Relaxed structures: R-3m SrZrN2(10-14) on Fm-3m BaTe(100)

2 cells of SrZrN2(10-14) on 2 of BaTe(100), with [20-2-1] along [001]; the film is strained by +4.2% and −0.8% in the plane and −0.4% along its normal. The learned potential PET-MAD placed the film on the substrate, for up to three pairs of terminations. DFT then relaxed up to 6 Å on each side of the interface, with the rest of the substrate held and the rest of the film rigid, and the same atoms of each slab alone.

The interface (12 Ba, 40 N, 20 Sr, 12 Te and 20 Zr atoms), relaxed in r2SCAN+rVV10:
104
Lattice="4.9642 4.9642 0 -4.9642 4.9642 0 0 0 56" pbc="T T F"
Te 0.005 0.005 6.587
Te 0.005 4.969 6.587
Ba -2.476 2.485 6.666
Ba -2.476 7.449 6.666
Ba 0.006 0.006 10.068
Te -2.478 2.489 10.088
Te 2.486 2.489 10.088
Ba 0.006 4.97 10.068
Te 0 0 13.59
Ba -2.482 2.482 13.59
Ba 2.482 2.482 13.59
Te 0 4.964 13.59
Ba 0 0 17.1
Te -2.482 2.482 17.1
Te 2.482 2.482 17.1
Ba 0 4.964 17.1
Te 0.004 0.023 20.609
Ba 2.485 2.5 20.598
Te -0.073 4.906 20.619
Ba 2.409 7.393 20.615
Ba 0.052 0.097 24.068
Te 2.587 2.613 24.084
Ba -0.245 4.751 24.184
Te 2.257 7.265 24.188
N -0.446 4.53 27.128
Sr 2.288 4.771 27.085
Sr -0.197 7.288 27.079
N 1.984 2.021 27.463
N 4.886 4.917 27.462
Zr -0.313 2.347 27.581
Zr -2.821 4.899 27.576
N 2.415 7.344 27.695
N -0.358 2.324 29.639
N -2.849 4.757 29.637
Sr -0.126 4.96 29.739
Sr 2.313 2.438 29.826
Zr 4.752 4.776 29.819
Zr 2.321 7.318 29.761
N 2.522 5.042 29.96
N -0.024 7.58 29.952
N 4.725 4.86 32.045
N 2.243 7.342 32.045
Sr -0.055 2.533 32.221
Sr -2.538 5.015 32.221
Zr 2.489 4.959 32.214
Zr 0.006 7.441 32.214
N 2.558 2.718 32.399
N 0.076 5.2 32.399
N 2.359 4.976 34.473
N -0.124 7.458 34.473
Sr 0.06 0.166 34.648
Sr -2.422 2.648 34.648
Zr 0.122 5.074 34.642
Zr -2.36 7.557 34.642
N 0.191 2.833 34.827
N -2.291 5.315 34.827
N 2.474 2.609 36.901
N -0.008 5.091 36.901
Zr 0.237 2.708 37.07
Zr -2.245 5.19 37.07
Sr 2.657 5.245 37.077
Sr 0.175 7.727 37.077
N 0.307 0.466 37.255
N -2.175 2.948 37.255
N 0.107 2.724 39.329
N -2.375 5.206 39.329
Zr -2.13 2.823 39.498
Sr 2.773 2.878 39.505
Zr -4.612 5.305 39.498
Sr 0.291 5.36 39.505
N 2.904 5.546 39.683
N 0.422 8.028 39.683
N 0.222 0.357 41.757
N -2.26 2.839 41.757
Sr 0.406 2.994 41.933
Zr 2.95 5.42 41.926
Sr -2.076 5.476 41.933
Zr 0.468 7.902 41.926
N 3.019 3.179 42.111
N 0.537 5.661 42.111
N 2.82 5.437 44.185
N 0.338 7.919 44.185
Sr 0.521 0.627 44.361
Sr -1.961 3.109 44.361
Zr 0.583 5.536 44.354
Zr -1.899 8.018 44.354
N 0.653 3.294 44.539
N -1.829 5.776 44.539
N 2.98 3.028 46.624
N 0.497 5.511 46.624
Zr 0.641 3.33 46.801
Sr 3.152 5.634 46.765
Zr -1.841 5.812 46.801
Sr 0.67 8.116 46.765
N -1.627 3.299 46.939
N -4.109 5.781 46.939
Zr -1.674 3.202 49
N 0.543 3.237 48.974
Zr -4.157 5.684 49
N -1.939 5.719 48.974
N 3.404 6.041 49.215
N 0.922 8.523 49.215
Sr 3.177 3.328 49.417
Sr 0.695 5.81 49.417

The strained slab of R-3m SrZrN2(10-14) alone (40 N, 20 Sr and 20 Zr atoms), relaxed in r2SCAN+rVV10:
80
Lattice="4.9642 4.9642 0 -4.9642 4.9642 0 0 0 35.84" pbc="T T F"
Sr 2.248 4.765 6.794
Sr -0.234 7.246 6.794
N 1.999 2.038 6.994
N -0.483 4.521 6.994
Zr -0.338 2.385 7.21
Zr -2.822 4.867 7.21
N 4.858 4.863 7.233
N 2.376 7.347 7.233
N -0.393 2.285 9.267
N -2.876 4.768 9.267
Sr 2.304 2.44 9.436
Zr 4.759 4.793 9.403
Sr -0.179 4.922 9.436
Zr 2.275 7.274 9.403
N 2.46 5.057 9.577
N -0.022 7.539 9.577
N 4.705 4.851 11.673
N 2.223 7.334 11.673
Sr -0.076 2.524 11.849
Sr -2.558 5.006 11.849
Zr 2.468 4.95 11.842
Zr -0.014 7.432 11.842
N 2.538 2.709 12.027
N 0.056 5.191 12.027
N 2.338 4.967 14.101
N -0.144 7.449 14.101
Sr 0.039 0.157 14.277
Sr -2.443 2.639 14.277
Zr 2.583 2.583 14.27
Zr 0.101 5.066 14.27
N 0.171 2.824 14.455
N -2.311 5.306 14.455
N 2.453 2.6 16.529
N -0.029 5.082 16.529
Zr 0.217 2.699 16.698
Zr -2.266 5.181 16.698
Sr 2.637 5.236 16.705
Sr 0.155 7.718 16.705
N 0.286 0.457 16.883
N -2.196 2.939 16.883
N 0.086 2.715 18.957
N -2.396 5.197 18.957
Zr 0.332 0.332 19.126
Zr -2.15 2.814 19.126
Sr 2.752 2.87 19.133
Sr 0.27 5.352 19.133
N 2.884 5.537 19.311
N 0.401 8.019 19.311
N 0.202 0.348 21.385
N -2.28 2.83 21.385
Sr 0.385 2.985 21.561
Zr 2.929 5.412 21.554
Sr -2.097 5.467 21.561
Zr 0.447 7.894 21.554
N 2.999 3.17 21.739
N 0.517 5.652 21.739
N 2.799 5.428 23.813
N 0.317 7.91 23.813
Sr 0.501 0.618 23.989
Zr 3.045 3.045 23.982
Sr -1.982 3.1 23.989
Zr 0.562 5.527 23.982
N 0.632 3.285 24.167
N -1.85 5.767 24.167
N 2.959 3.02 26.253
N 0.477 5.502 26.253
Zr 0.62 3.321 26.429
Sr 3.131 5.625 26.393
Zr -1.862 5.803 26.429
Sr 0.649 8.107 26.393
N -1.648 3.29 26.567
N -4.13 5.772 26.567
Zr -1.695 3.193 28.628
N 0.523 3.228 28.603
Zr -4.177 5.676 28.628
N -1.959 5.71 28.603
N 3.383 6.032 28.843
N 0.901 8.514 28.843
Sr 3.156 3.319 29.046
Sr 0.674 5.801 29.046
